Relaxed structures from a DFT study of F at the Σ5 (210)[001] symmetric tilt grain boundary in fcc Rh

They can include metastable forms and reference structures, such as a clean host or a free molecule. Learned potentials proposed many of the starting structures, and made any amorphous part.

A periodic cell (FRh150), relaxed in r2SCAN with the first 25 atoms held:
151
Lattice="9.5015 -4.2492 0 0 8.4984 0 0 0 26.248" pbc="T T T"
Rh 6.651 -1.635 1.146
Rh 0.95 2.614 1.146
Rh 4.751 2.614 1.146
Rh 8.551 2.614 1.146
Rh 2.85 6.863 1.146
Rh 8.551 -3.368 1.787
Rh 2.85 0.881 1.787
Rh 6.651 0.881 1.787
Rh 0.95 5.13 1.787
Rh 4.751 5.13 1.787
Rh 8.551 -3.421 24.378
Rh 2.85 0.828 24.378
Rh 6.651 0.828 24.378
Rh 0.95 5.077 24.378
Rh 4.751 5.077 24.378
Rh 6.651 -1.704 25.025
Rh 0.95 2.545 25.025
Rh 4.751 2.545 25.025
Rh 8.551 2.545 25.025
Rh 2.85 6.794 25.025
Rh 0.95 0.021 26.214
Rh 4.751 0.021 26.214
Rh 8.551 0.021 26.214
Rh 2.85 4.27 26.214
Rh 6.651 4.27 26.214
Rh 4.751 -0.818 2.686
Rh 8.552 -0.818 2.689
Rh 2.851 3.431 2.688
Rh 6.65 3.433 2.686
Rh 0.951 7.681 2.686
Rh 6.65 -2.542 3.572
Rh 0.951 1.707 3.573
Rh 4.751 1.708 3.57
Rh 8.55 1.71 3.562
Rh 2.85 5.956 3.571
Rh 2.851 0.024 4.368
Rh 6.651 0.023 4.368
Rh 0.949 4.272 4.369
Rh 4.75 4.273 4.371
Rh 8.551 4.273 4.369
Rh 4.749 -1.683 5.237
Rh 8.553 -1.683 5.238
Rh 2.849 2.568 5.24
Rh 6.651 2.569 5.233
Rh 0.949 6.818 5.232
Rh 0.951 0.871 6.116
Rh 4.75 0.873 6.109
Rh 8.552 0.876 6.099
Rh 2.847 5.119 6.111
Rh 6.655 5.119 6.115
Rh 2.849 -0.819 6.899
Rh 6.658 -0.818 6.891
Rh 0.948 3.432 6.903
Rh 4.75 3.434 6.902
Rh 8.554 3.43 6.898
Rh 8.556 -2.523 7.786
Rh 2.851 1.734 7.78
Rh 6.653 1.738 7.771
Rh 0.947 5.985 7.774
Rh 4.753 5.981 7.775
Rh 0.948 0.026 8.649
Rh 4.751 0.031 8.63
Rh 8.552 0.031 8.634
Rh 2.846 4.28 8.648
Rh 6.655 4.276 8.649
Rh 6.636 -1.661 9.425
Rh 4.754 2.594 9.444
Rh 8.553 2.592 9.444
Rh 2.857 6.842 9.436
Rh 0.954 2.59 9.457
Rh 2.869 0.863 10.312
Rh 6.635 0.903 10.308
Rh 0.956 5.117 10.336
Rh 4.754 5.121 10.316
Rh 8.555 -3.392 10.359
Rh 8.464 -0.808 11.077
Rh 4.763 -0.818 11.226
Rh 2.856 3.422 11.236
Rh 6.649 3.427 11.247
Rh 0.954 7.633 11.228
Rh 6.624 -2.55 11.895
Rh 1.049 1.599 11.878
Rh 4.745 1.707 11.891
Rh 8.54 1.7 11.891
Rh 2.9 5.974 11.869
F 9.1 -1.245 13.077
Rh 2.89 -0.048 13.089
Rh 6.556 0.057 13.083
Rh 4.755 4.233 13.088
Rh 8.547 4.18 13.094
Rh 1.145 4.577 13.072
Rh 6.632 -2.602 14.275
Rh 1.036 1.547 14.294
Rh 4.74 1.66 14.279
Rh 8.536 1.651 14.279
Rh 2.904 5.932 14.299
Rh 4.766 -0.859 14.936
Rh 2.849 3.382 14.919
Rh 6.648 3.383 14.92
Rh 0.954 7.587 14.941
Rh 8.466 -0.855 15.087
Rh 8.554 -3.44 15.811
Rh 0.955 5.073 15.826
Rh 4.753 5.075 15.847
Rh 2.868 0.817 15.854
Rh 6.634 0.857 15.855
Rh 6.636 -1.711 16.739
Rh 0.954 2.541 16.707
Rh 4.751 2.547 16.72
Rh 8.553 2.542 16.722
Rh 2.858 6.793 16.729
Rh 0.948 -0.025 17.518
Rh 4.751 -0.019 17.534
Rh 8.551 -0.02 17.531
Rh 2.846 4.23 17.514
Rh 6.653 4.225 17.518
Rh 8.555 -2.574 18.381
Rh 2.85 1.683 18.387
Rh 6.651 1.687 18.395
Rh 0.946 5.934 18.392
Rh 4.752 5.93 18.391
Rh 2.849 -0.873 19.267
Rh 6.657 -0.871 19.273
Rh 0.947 3.378 19.262
Rh 4.749 3.38 19.263
Rh 8.554 3.376 19.268
Rh 0.951 0.815 20.048
Rh 6.654 5.064 20.049
Rh 4.75 0.817 20.054
Rh 8.551 0.821 20.063
Rh 2.846 5.063 20.051
Rh 4.75 -1.737 20.93
Rh 8.553 -1.737 20.93
Rh 2.85 2.514 20.927
Rh 6.651 2.515 20.933
Rh 0.95 6.763 20.935
Rh 2.85 -0.033 21.799
Rh 6.651 -0.033 21.798
Rh 0.949 4.215 21.799
Rh 4.75 4.216 21.796
Rh 8.552 4.216 21.799
Rh 6.651 -2.599 22.591
Rh 0.951 1.65 22.591
Rh 4.751 1.651 22.592
Rh 8.55 1.653 22.6
Rh 2.851 5.899 22.591
Rh 4.751 -0.872 23.481
Rh 8.552 -0.872 23.479
Rh 2.851 3.377 23.48
Rh 6.65 3.379 23.482
Rh 0.951 7.628 23.481

A periodic cell (FRh150), relaxed in r2SCAN with the first 25 atoms held:
151
Lattice="9.5015 -4.2492 0 0 8.4984 0 0 0 26.248" pbc="T T T"
Rh 6.651 -1.635 1.146
Rh 0.95 2.614 1.146
Rh 4.751 2.614 1.146
Rh 8.551 2.614 1.146
Rh 2.85 6.863 1.146
Rh 8.551 -3.368 1.787
Rh 2.85 0.881 1.787
Rh 6.651 0.881 1.787
Rh 0.95 5.13 1.787
Rh 4.751 5.13 1.787
Rh 8.551 -3.421 24.378
Rh 2.85 0.828 24.378
Rh 6.651 0.828 24.378
Rh 0.95 5.077 24.378
Rh 4.751 5.077 24.378
Rh 6.651 -1.704 25.025
Rh 0.95 2.545 25.025
Rh 4.751 2.545 25.025
Rh 8.551 2.545 25.025
Rh 2.85 6.794 25.025
Rh 0.95 0.021 26.214
Rh 4.751 0.021 26.214
Rh 8.551 0.021 26.214
Rh 2.85 4.27 26.214
Rh 6.651 4.27 26.214
Rh 4.751 -0.817 2.686
Rh 8.552 -0.818 2.686
Rh 2.851 3.431 2.689
Rh 6.652 3.431 2.688
Rh 0.949 7.683 2.685
Rh 6.651 -2.542 3.571
Rh 0.95 1.708 3.572
Rh 4.751 1.708 3.572
Rh 8.551 1.708 3.57
Rh 2.849 5.96 3.562
Rh 2.85 0.024 4.368
Rh 6.651 0.024 4.368
Rh 0.95 4.273 4.368
Rh 4.75 4.272 4.369
Rh 8.551 4.273 4.371
Rh 4.75 -1.68 5.232
Rh 8.55 -1.683 5.237
Rh 2.852 2.566 5.238
Rh 6.65 2.568 5.241
Rh 0.95 6.818 5.233
Rh 0.954 0.87 6.115
Rh 4.752 0.871 6.116
Rh 8.551 0.873 6.109
Rh 2.851 5.125 6.099
Rh 6.647 5.119 6.111
Rh 2.853 -0.819 6.898
Rh 6.649 -0.819 6.898
Rh 0.957 3.432 6.891
Rh 4.748 3.432 6.903
Rh 8.551 3.434 6.902
Rh 8.554 -2.517 7.775
Rh 2.855 1.726 7.786
Rh 6.652 1.734 7.78
Rh 0.952 5.987 7.771
Rh 4.748 5.986 7.774
Rh 0.954 0.026 8.649
Rh 4.748 0.026 8.649
Rh 8.552 0.031 8.63
Rh 2.851 4.28 8.634
Rh 6.647 4.28 8.648
Rh 6.658 -1.656 9.436
Rh 0.935 2.588 9.425
Rh 8.555 2.595 9.444
Rh 2.852 6.842 9.444
Rh 4.755 2.59 9.457
Rh 8.554 -3.377 10.316
Rh 6.67 0.863 10.312
Rh 4.756 5.117 10.336
Rh 0.934 5.152 10.308
Rh 2.854 0.857 10.359
Rh 2.763 3.441 11.077
Rh 4.754 -0.865 11.228
Rh 8.563 -0.818 11.226
Rh 6.657 3.422 11.236
Rh 0.948 7.676 11.247
Rh 6.7 -2.524 11.87
Rh 4.849 1.599 11.878
Rh 0.923 1.7 11.895
Rh 8.546 1.707 11.891
Rh 2.839 5.949 11.891
Rh 2.846 -0.07 13.094
Rh 6.691 -0.047 13.089
F 3.397 3.004 13.077
Rh 8.556 4.233 13.088
Rh 0.855 4.308 13.082
Rh 4.945 4.576 13.073
Rh 6.704 -2.566 14.299
Rh 4.837 1.547 14.294
Rh 0.931 1.648 14.275
Rh 8.541 1.661 14.279
Rh 2.836 5.901 14.279
Rh 4.755 -0.91 14.942
Rh 8.567 -0.859 14.936
Rh 6.65 3.383 14.92
Rh 0.947 7.633 14.92
Rh 2.765 3.395 15.087
Rh 8.554 -3.423 15.847
Rh 2.853 0.81 15.811
Rh 4.756 5.074 15.826
Rh 6.669 0.818 15.854
Rh 0.933 5.107 15.855
Rh 6.659 -1.705 16.729
Rh 0.935 2.539 16.739
Rh 4.755 2.541 16.707
Rh 8.551 2.547 16.72
Rh 2.852 6.792 16.722
Rh 0.952 -0.024 17.518
Rh 4.749 -0.024 17.519
Rh 8.551 -0.018 17.534
Rh 2.85 4.23 17.531
Rh 6.646 4.23 17.514
Rh 8.553 -2.568 18.391
Rh 2.854 1.675 18.381
Rh 6.651 1.684 18.387
Rh 0.95 5.937 18.395
Rh 4.747 5.934 18.392
Rh 2.853 -0.872 19.268
Rh 6.65 -0.872 19.267
Rh 0.957 3.378 19.273
Rh 4.748 3.378 19.262
Rh 8.55 3.381 19.263
Rh 0.954 0.815 20.049
Rh 4.752 0.816 20.048
Rh 8.551 0.817 20.055
Rh 2.85 5.07 20.063
Rh 6.647 5.063 20.051
Rh 4.751 -1.735 20.935
Rh 8.551 -1.737 20.93
Rh 2.852 2.513 20.93
Rh 6.651 2.514 20.927
Rh 0.95 6.765 20.933
Rh 2.851 -0.033 21.799
Rh 6.651 -0.032 21.799
Rh 0.95 4.216 21.798
Rh 4.749 4.215 21.799
Rh 8.551 4.217 21.796
Rh 6.651 -2.6 22.591
Rh 0.95 1.65 22.591
Rh 4.751 1.65 22.591
Rh 8.552 1.651 22.592
Rh 2.849 5.903 22.6
Rh 4.751 -0.87 23.481
Rh 8.552 -0.872 23.481
Rh 2.851 3.377 23.479
Rh 6.652 3.377 23.48
Rh 0.949 7.629 23.482

A periodic cell (FRh149), relaxed in r2SCAN with the first 25 atoms held:
150
Lattice="9.5015 -4.2492 0 0 8.4984 0 0 0 26.248" pbc="T T T"
Rh 6.651 -1.635 1.146
Rh 0.95 2.614 1.146
Rh 4.751 2.614 1.146
Rh 8.551 2.614 1.146
Rh 2.85 6.863 1.146
Rh 8.551 -3.368 1.787
Rh 2.85 0.881 1.787
Rh 6.651 0.881 1.787
Rh 0.95 5.13 1.787
Rh 4.751 5.13 1.787
Rh 8.551 -3.421 24.378
Rh 2.85 0.828 24.378
Rh 6.651 0.828 24.378
Rh 0.95 5.077 24.378
Rh 4.751 5.077 24.378
Rh 6.651 -1.704 25.025
Rh 0.95 2.545 25.025
Rh 4.751 2.545 25.025
Rh 8.551 2.545 25.025
Rh 2.85 6.794 25.025
Rh 0.95 0.021 26.214
Rh 4.751 0.021 26.214
Rh 8.551 0.021 26.214
Rh 2.85 4.27 26.214
Rh 6.651 4.27 26.214
Rh 4.753 -0.814 2.695
Rh 8.554 -0.816 2.7
Rh 2.854 3.433 2.699
Rh 6.654 3.435 2.696
Rh 0.953 7.684 2.696
Rh 6.656 -2.534 3.584
Rh 0.955 1.715 3.585
Rh 4.756 1.716 3.583
Rh 8.556 1.714 3.583
Rh 2.856 5.963 3.584
Rh 2.857 0.033 4.383
Rh 6.656 0.031 4.385
Rh 0.957 4.279 4.389
Rh 4.758 4.281 4.387
Rh 8.558 4.282 4.383
Rh 4.757 -1.67 5.254
Rh 8.559 -1.671 5.261
Rh 2.857 2.578 5.261
Rh 6.66 2.579 5.253
Rh 0.958 6.828 5.251
Rh 0.96 0.885 6.139
Rh 4.758 0.887 6.137
Rh 8.564 0.883 6.136
Rh 2.86 5.132 6.137
Rh 6.664 5.137 6.138
Rh 2.859 -0.801 6.921
Rh 6.662 -0.803 6.925
Rh 0.963 3.44 6.946
Rh 4.766 3.449 6.926
Rh 8.565 3.448 6.92
Rh 8.569 -2.499 7.821
Rh 2.857 1.748 7.819
Rh 6.667 1.751 7.801
Rh 0.963 6.002 7.802
Rh 4.763 6.003 7.804
Rh 8.572 0.046 8.677
Rh 0.962 0.054 8.689
Rh 4.76 0.051 8.672
Rh 2.862 4.296 8.679
Rh 6.676 4.304 8.678
Rh 6.669 -1.631 9.477
Rh 0.965 2.598 9.537
Rh 4.767 2.614 9.465
Rh 8.571 2.622 9.463
Rh 2.863 6.874 9.466
Rh 6.667 0.891 10.345
Rh 4.765 5.144 10.348
Rh 8.588 -3.358 10.405
Rh 2.843 0.894 10.4
Rh 0.968 5.144 10.351
Rh 6.652 3.435 11.248
Rh 4.773 -0.809 11.254
Rh 8.568 -0.811 11.277
Rh 2.893 3.456 11.27
Rh 0.97 7.71 11.294
Rh 6.67 -2.53 11.912
Rh 4.782 1.726 11.908
Rh 8.563 1.724 11.891
Rh 2.88 5.987 11.9
Rh 1.048 1.777 12.06
Rh 8.479 4.141 13.046
Rh 0.995 4.401 13.015
Rh 2.872 -0.026 13.082
Rh 6.648 -0.011 13.074
Rh 4.759 4.241 13.092
F 0.233 1.817 13.98
Rh 6.616 -2.619 14.282
Rh 4.713 1.633 14.274
Rh 8.524 1.652 14.267
Rh 2.846 5.901 14.276
Rh 4.734 -0.871 14.9
Rh 8.483 -0.862 14.926
Rh 2.844 3.368 14.902
Rh 6.627 3.36 14.909
Rh 0.942 7.609 14.919
Rh 2.784 0.828 15.746
Rh 8.526 -3.454 15.828
Rh 6.65 0.798 15.806
Rh 0.937 5.048 15.796
Rh 4.729 5.059 15.82
Rh 6.615 -1.72 16.708
Rh 0.939 2.538 16.667
Rh 4.736 2.532 16.693
Rh 8.545 2.54 16.695
Rh 2.832 6.797 16.692
Rh 0.944 -0.014 17.465
Rh 4.727 -0.017 17.493
Rh 8.538 -0.028 17.494
Rh 2.831 4.219 17.485
Rh 6.645 4.223 17.501
Rh 2.831 1.678 18.342
Rh 8.542 -2.572 18.358
Rh 6.64 1.678 18.363
Rh 0.942 5.926 18.365
Rh 4.73 5.927 18.37
Rh 2.838 -0.873 19.242
Rh 6.627 -0.869 19.236
Rh 0.935 3.372 19.229
Rh 4.748 3.375 19.23
Rh 8.545 3.374 19.245
Rh 0.942 0.815 20.024
Rh 4.734 0.82 20.03
Rh 8.539 0.813 20.029
Rh 2.843 5.058 20.028
Rh 6.642 5.064 20.035
Rh 4.74 -1.737 20.918
Rh 8.538 -1.739 20.907
Rh 2.842 2.51 20.91
Rh 6.645 2.511 20.915
Rh 0.944 6.761 20.913
Rh 2.843 -0.033 21.783
Rh 6.643 -0.035 21.784
Rh 0.941 4.208 21.768
Rh 4.745 4.213 21.781
Rh 8.546 4.215 21.783
Rh 6.646 -2.599 22.581
Rh 0.944 1.648 22.582
Rh 8.547 1.649 22.581
Rh 4.746 1.651 22.581
Rh 2.845 5.897 22.581
Rh 4.748 -0.872 23.472
Rh 8.549 -0.874 23.469
Rh 2.847 3.374 23.466
Rh 6.649 3.376 23.47
Rh 0.948 7.623 23.471

A periodic cell (FRh149), relaxed in r2SCAN with the first 25 atoms held:
150
Lattice="9.5015 -4.2492 0 0 8.4984 0 0 0 26.248" pbc="T T T"
Rh 6.651 -1.635 1.146
Rh 0.95 2.614 1.146
Rh 4.751 2.614 1.146
Rh 8.551 2.614 1.146
Rh 2.85 6.863 1.146
Rh 8.551 -3.368 1.787
Rh 2.85 0.881 1.787
Rh 6.651 0.881 1.787
Rh 0.95 5.13 1.787
Rh 4.751 5.13 1.787
Rh 8.551 -3.421 24.378
Rh 2.85 0.828 24.378
Rh 6.651 0.828 24.378
Rh 0.95 5.077 24.378
Rh 4.751 5.077 24.378
Rh 6.651 -1.704 25.025
Rh 0.95 2.545 25.025
Rh 4.751 2.545 25.025
Rh 8.551 2.545 25.025
Rh 2.85 6.794 25.025
Rh 0.95 0.021 26.214
Rh 4.751 0.021 26.214
Rh 8.551 0.021 26.214
Rh 2.85 4.27 26.214
Rh 6.651 4.27 26.214
Rh 4.753 -0.819 2.696
Rh 8.555 -0.82 2.7
Rh 2.853 3.429 2.699
Rh 6.655 3.431 2.696
Rh 0.952 7.677 2.696
Rh 6.655 -2.541 3.582
Rh 0.955 1.705 3.58
Rh 4.755 1.708 3.582
Rh 8.557 1.705 3.581
Rh 2.854 5.955 3.581
Rh 2.855 0.022 4.383
Rh 6.655 0.021 4.386
Rh 0.957 4.265 4.399
Rh 4.757 4.271 4.383
Rh 8.557 4.272 4.384
Rh 6.66 2.567 5.249
Rh 4.754 -1.685 5.252
Rh 8.558 -1.686 5.257
Rh 2.861 2.564 5.26
Rh 0.956 6.815 5.254
Rh 0.958 0.87 6.139
Rh 4.758 0.871 6.128
Rh 8.558 0.865 6.134
Rh 2.861 5.118 6.133
Rh 6.666 5.124 6.132
Rh 2.854 -0.822 6.92
Rh 6.65 -0.82 6.934
Rh 0.963 3.425 6.937
Rh 4.773 3.434 6.928
Rh 8.562 3.429 6.922
Rh 8.569 -2.521 7.824
Rh 2.859 1.728 7.809
Rh 6.669 1.728 7.795
Rh 0.957 5.977 7.801
Rh 4.759 5.978 7.801
Rh 0.956 0.035 8.702
Rh 4.753 0.024 8.666
Rh 8.568 0.021 8.678
Rh 2.863 4.27 8.669
Rh 6.673 4.281 8.67
Rh 6.662 -1.669 9.469
Rh 0.956 2.589 9.494
Rh 4.786 2.578 9.455
Rh 8.567 2.596 9.471
Rh 2.854 6.837 9.469
Rh 2.873 0.841 10.347
Rh 6.669 0.857 10.345
Rh 8.609 -3.378 10.415
Rh 0.959 5.092 10.368
Rh 4.751 5.094 10.357
Rh 2.92 3.429 11.232
Rh 0.958 7.649 11.246
Rh 4.772 -0.847 11.26
Rh 8.55 -0.836 11.256
Rh 6.667 3.421 11.262
Rh 6.686 -2.563 11.896
Rh 4.785 1.683 11.889
Rh 8.556 1.701 11.893
Rh 2.873 5.945 11.9
F 1.627 1.882 12.149
Rh 2.92 -0.123 13.137
Rh 6.641 -0.01 13.086
Rh 4.753 4.235 13.102
Rh 8.525 4.213 13.092
Rh 0.899 4.394 13.146
Rh 0.87 1.722 14.099
Rh 6.624 -2.576 14.263
Rh 4.729 1.665 14.258
Rh 8.522 1.687 14.271
Rh 2.843 5.924 14.278
Rh 4.753 -0.858 14.922
Rh 8.518 -0.839 14.889
Rh 2.832 3.396 14.885
Rh 6.629 3.397 14.91
Rh 0.931 7.665 14.873
Rh 8.564 -3.4 15.761
Rh 2.813 0.844 15.764
Rh 6.637 0.848 15.817
Rh 0.934 5.099 15.815
Rh 4.736 5.094 15.82
Rh 0.937 2.548 16.627
Rh 6.639 -1.685 16.698
Rh 4.734 2.569 16.688
Rh 8.54 2.574 16.699
Rh 2.833 6.821 16.702
Rh 0.94 0.003 17.478
Rh 4.729 0.004 17.488
Rh 8.542 -0.005 17.486
Rh 2.831 4.244 17.488
Rh 6.645 4.25 17.492
Rh 8.547 -2.553 18.346
Rh 2.834 1.697 18.346
Rh 6.64 1.702 18.362
Rh 0.939 5.95 18.365
Rh 4.738 5.949 18.366
Rh 2.838 -0.855 19.246
Rh 6.638 -0.855 19.238
Rh 0.938 3.385 19.219
Rh 4.741 3.392 19.239
Rh 8.543 3.394 19.244
Rh 0.942 0.829 20.024
Rh 4.739 0.831 20.026
Rh 8.543 0.827 20.026
Rh 2.84 5.076 20.026
Rh 6.645 5.08 20.026
Rh 4.743 -1.724 20.915
Rh 8.545 -1.726 20.906
Rh 2.844 2.524 20.906
Rh 6.645 2.524 20.913
Rh 0.942 6.774 20.917
Rh 2.844 -0.024 21.785
Rh 6.644 -0.026 21.781
Rh 0.944 4.222 21.778
Rh 4.746 4.224 21.781
Rh 8.546 4.225 21.784
Rh 6.647 -2.592 22.58
Rh 0.946 1.658 22.577
Rh 4.746 1.658 22.579
Rh 8.546 1.656 22.579
Rh 2.846 5.905 22.579
Rh 4.749 -0.868 23.472
Rh 8.549 -0.87 23.467
Rh 2.848 3.379 23.467
Rh 6.649 3.381 23.471
Rh 0.948 7.63 23.472

A periodic cell (FRh150), relaxed in r2SCAN with the first 25 atoms held:
151
Lattice="9.5015 -4.2492 0 0 8.4984 0 0 0 26.248" pbc="T T T"
Rh 6.651 -1.635 1.146
Rh 0.95 2.614 1.146
Rh 4.751 2.614 1.146
Rh 8.551 2.614 1.146
Rh 2.85 6.863 1.146
Rh 8.551 -3.368 1.787
Rh 2.85 0.881 1.787
Rh 6.651 0.881 1.787
Rh 0.95 5.13 1.787
Rh 4.751 5.13 1.787
Rh 8.551 -3.421 24.378
Rh 2.85 0.828 24.378
Rh 6.651 0.828 24.378
Rh 0.95 5.077 24.378
Rh 4.751 5.077 24.378
Rh 6.651 -1.704 25.025
Rh 0.95 2.545 25.025
Rh 4.751 2.545 25.025
Rh 8.551 2.545 25.025
Rh 2.85 6.794 25.025
Rh 0.95 0.021 26.214
Rh 4.751 0.021 26.214
Rh 8.551 0.021 26.214
Rh 2.85 4.27 26.214
Rh 6.651 4.27 26.214
Rh 4.751 -0.803 2.688
Rh 8.552 -0.803 2.689
Rh 2.851 3.447 2.688
Rh 6.65 3.45 2.684
Rh 0.951 7.699 2.684
Rh 6.649 -2.516 3.576
Rh 0.951 1.734 3.576
Rh 4.752 1.734 3.572
Rh 8.552 1.737 3.563
Rh 2.85 5.983 3.572
Rh 2.852 0.058 4.372
Rh 6.65 0.057 4.368
Rh 0.951 4.306 4.368
Rh 4.748 4.308 4.373
Rh 8.551 4.308 4.371
Rh 4.749 -1.638 5.242
Rh 8.551 -1.636 5.244
Rh 2.852 2.612 5.242
Rh 6.648 2.615 5.234
Rh 0.953 6.865 5.234
Rh 0.952 0.926 6.121
Rh 4.753 0.929 6.115
Rh 8.552 0.937 6.086
Rh 2.849 5.178 6.115
Rh 6.65 5.175 6.121
Rh 2.852 -0.753 6.906
Rh 6.653 -0.751 6.898
Rh 0.949 3.498 6.898
Rh 4.749 3.496 6.906
Rh 8.551 3.494 6.897
Rh 8.552 -2.452 7.785
Rh 2.85 1.803 7.794
Rh 6.657 1.809 7.78
Rh 0.946 6.059 7.779
Rh 4.752 6.052 7.794
Rh 4.754 0.113 8.643
Rh 8.552 0.12 8.616
Rh 2.847 4.362 8.643
Rh 0.946 0.11 8.662
Rh 6.655 4.359 8.662
Rh 6.652 -1.567 9.437
Rh 0.95 2.682 9.437
Rh 4.753 2.685 9.448
Rh 2.849 6.934 9.448
Rh 8.552 2.684 9.457
Rh 8.551 -3.294 10.348
Rh 6.653 0.979 10.325
Rh 0.948 5.229 10.325
Rh 2.833 0.959 10.35
Rh 4.768 5.208 10.351
Rh 8.553 -0.689 11.116
Rh 4.737 -0.739 11.212
Rh 2.864 3.511 11.213
Rh 6.654 3.521 11.256
Rh 0.948 7.77 11.255
Rh 6.663 -2.384 11.928
Rh 4.731 1.808 11.888
Rh 8.553 1.845 11.936
Rh 0.941 1.864 11.929
Rh 2.871 6.058 11.889
Rh 6.507 0.125 13.004
Rh 1.093 4.375 13.003
Rh 2.871 -0.022 13.081
Rh 4.73 4.225 13.083
Rh 8.552 4.298 13.134
Rh 8.55 -1.394 13.524
Rh 6.557 -2.803 14.316
Rh 1.042 1.447 14.317
Rh 8.549 1.421 14.288
Rh 4.72 1.575 14.28
Rh 2.879 5.823 14.28
Rh 4.782 -0.949 14.909
Rh 6.647 3.242 14.905
Rh 2.819 3.3 14.912
Rh 0.954 7.491 14.905
F 8.547 -0.993 15.585
Rh 8.551 -3.597 15.822
Rh 2.882 0.723 15.86
Rh 6.602 0.777 15.851
Rh 0.998 5.027 15.851
Rh 4.718 4.972 15.861
Rh 6.596 -1.824 16.74
Rh 1.003 2.426 16.74
Rh 8.551 2.431 16.686
Rh 4.744 2.455 16.723
Rh 2.858 6.704 16.723
Rh 0.952 -0.115 17.512
Rh 4.754 -0.112 17.54
Rh 2.847 4.138 17.54
Rh 6.649 4.135 17.512
Rh 8.553 -0.062 17.608
Rh 8.552 -2.643 18.368
Rh 2.847 1.607 18.396
Rh 6.643 1.62 18.4
Rh 0.958 5.87 18.399
Rh 4.753 5.857 18.397
Rh 2.849 -0.936 19.272
Rh 6.649 -0.932 19.272
Rh 0.953 3.318 19.272
Rh 4.752 3.313 19.272
Rh 8.552 3.316 19.255
Rh 0.946 0.759 20.048
Rh 6.656 5.008 20.048
Rh 4.745 0.764 20.053
Rh 8.552 0.768 20.056
Rh 2.856 5.013 20.054
Rh 4.752 -1.776 20.935
Rh 8.552 -1.781 20.928
Rh 2.85 2.473 20.935
Rh 6.652 2.473 20.936
Rh 0.95 6.722 20.936
Rh 2.849 -0.066 21.799
Rh 6.654 -0.066 21.807
Rh 0.946 4.183 21.807
Rh 4.752 4.184 21.8
Rh 8.551 4.184 21.795
Rh 6.651 -2.626 22.591
Rh 0.951 1.623 22.591
Rh 4.751 1.625 22.594
Rh 8.552 1.626 22.593
Rh 2.851 5.874 22.594
Rh 4.751 -0.887 23.48
Rh 8.551 -0.889 23.48
Rh 2.851 3.362 23.479
Rh 6.652 3.362 23.48
Rh 0.949 7.611 23.48
